Relaxed structures: Fd-3m TiW(100) [bcc (100)] on P42/mnm ZnSb2O6(100)

2 cells of TiW(100) on 1 of ZnSb2O6(100), with [011] along [010]; the film is strained by +4.1% and +3.7% in the plane and −4.6% along its normal. The learned potential PET-MAD placed the film on the substrate, for up to three pairs of terminations. DFT then relaxed up to 6 Å on each side of the interface, with the rest of the substrate held and the rest of the film rigid, and the same atoms of each slab alone.

The interface (48 O, 16 Sb, 16 Ti, 16 W and 8 Zn atoms), relaxed in r2SCAN+rVV10:
104
Lattice="4.6675 0 0 0 9.299 0 0 0 44.8" pbc="T T F"
O 2.943 2.947 7.103
O 2.948 6.352 7.104
O 3.112 0 7.265
Zn 2.572 4.65 7.942
Sb 2.387 1.566 8.252
Sb 2.388 7.731 8.252
O 1.287 0 8.967
O 1.242 3.003 9.046
O 1.242 6.295 9.044
O 3.666 1.577 9.716
O 3.711 4.65 9.67
O 3.665 7.724 9.717
Zn 0.031 0.002 10.604
Sb 4.65 3.098 10.551
Sb 4.65 6.203 10.55
O 0.886 4.651 11.422
O 0.945 1.612 11.473
O 0.945 7.689 11.472
O 3.228 0.001 12.028
O 3.271 3.051 11.984
O 3.272 6.248 11.986
Sb 2.334 1.559 12.903
Zn 2.334 4.65 12.903
Sb 2.334 7.74 12.903
O 1.449 0 13.787
O 1.404 3.04 13.833
O 1.404 6.259 13.833
O 3.737 1.609 14.306
O 3.737 7.689 14.306
O 3.783 4.65 14.352
Zn 0 0 15.236
Sb 0 3.091 15.236
Sb 0 6.208 15.236
O 0.885 4.65 16.121
O 0.93 1.609 16.166
O 0.93 7.689 16.166
O 3.264 3.04 16.64
O 3.264 6.259 16.64
O 3.218 0 16.686
Sb 2.334 1.559 17.57
Zn 2.334 4.65 17.57
Sb 2.334 7.74 17.57
O 1.449 0 18.455
O 1.404 3.04 18.5
O 1.404 6.259 18.5
O 3.737 1.609 18.974
O 3.783 4.65 19.019
O 3.737 7.689 18.974
Zn 0 0 19.904
Sb 0 3.091 19.904
Sb 0 6.208 19.904
O 0.886 4.653 20.81
O 0.909 7.704 20.829
O 0.925 1.614 20.858
O 3.184 0.005 21.313
O 3.29 3.042 21.346
O 3.255 6.259 21.314
Sb 2.354 1.541 22.243
Sb 2.309 7.764 22.205
Zn 2.367 4.66 22.251
O 1.44 0.007 23.195
O 1.46 3.019 23.19
O 1.395 6.311 23.165
O 3.664 7.739 23.62
O 3.729 1.551 23.691
O 3.901 4.659 23.72
Sb 0.112 3.095 24.601
Sb 0.022 6.263 24.578
Zn 4.534 9.247 24.642
O 1.458 4.724 25.241
O 2.334 2.014 26.524
O 2.081 7.355 26.746
Ti 1.942 5.297 26.913
Ti 2.024 0.211 26.965
W 4.366 7.397 27.063
W 4.107 2.615 27.28
Ti 1.927 2.685 28.503
W 4.312 4.948 28.522
W 4.358 0.343 28.591
Ti 2.011 7.353 28.747
W 1.979 0.356 30.092
Ti 4.3 2.658 30.077
W 1.974 4.991 30.093
Ti 4.335 7.285 30.066
Ti 4.305 0.323 31.615
W 1.963 2.653 31.608
Ti 4.305 4.986 31.6
W 1.983 7.301 31.609
Ti 1.972 0.329 33.096
W 4.306 2.654 33.096
Ti 1.972 4.979 33.096
W 4.306 7.303 33.096
W 4.305 0.328 34.603
Ti 1.969 2.654 34.632
W 4.305 4.978 34.603
Ti 1.969 7.304 34.632
W 1.972 0.328 36.165
Ti 4.305 2.652 36.186
W 1.972 4.977 36.165
Ti 4.305 7.301 36.186
W 1.968 2.652 37.43
W 1.968 7.302 37.43
Ti 4.312 0.329 37.636
Ti 4.312 4.978 37.636

The strained slab of Fd-3m TiW(100) [bcc (100)] alone (16 Ti and 16 W atoms), relaxed in r2SCAN+rVV10:
32
Lattice="4.6675 0 0 0 9.299 0 0 0 24" pbc="T T F"
Ti 2.002 0.348 6.742
Ti 2.003 4.993 6.742
W 4.337 2.67 7.005
W 4.337 7.319 7.002
Ti 2.003 2.67 8.144
Ti 2.003 7.32 8.14
W 4.337 0.345 8.222
W 4.337 4.995 8.222
W 2.004 0.344 9.737
Ti 4.337 2.67 9.706
W 2.003 4.996 9.737
Ti 4.337 7.32 9.706
Ti 4.338 0.346 11.278
W 2.004 2.671 11.252
Ti 4.338 4.995 11.278
W 2.004 7.32 11.253
Ti 2.003 0.346 12.756
W 4.337 2.671 12.756
Ti 2.003 4.996 12.756
W 4.337 7.32 12.756
W 4.337 0.345 14.263
Ti 2.001 2.671 14.292
W 4.337 4.995 14.263
Ti 2.001 7.321 14.292
W 2.003 0.345 15.825
Ti 4.337 2.669 15.846
W 2.003 4.994 15.825
Ti 4.337 7.318 15.846
W 2 2.67 17.09
W 2 7.319 17.09
Ti 4.344 0.346 17.296
Ti 4.344 4.995 17.296
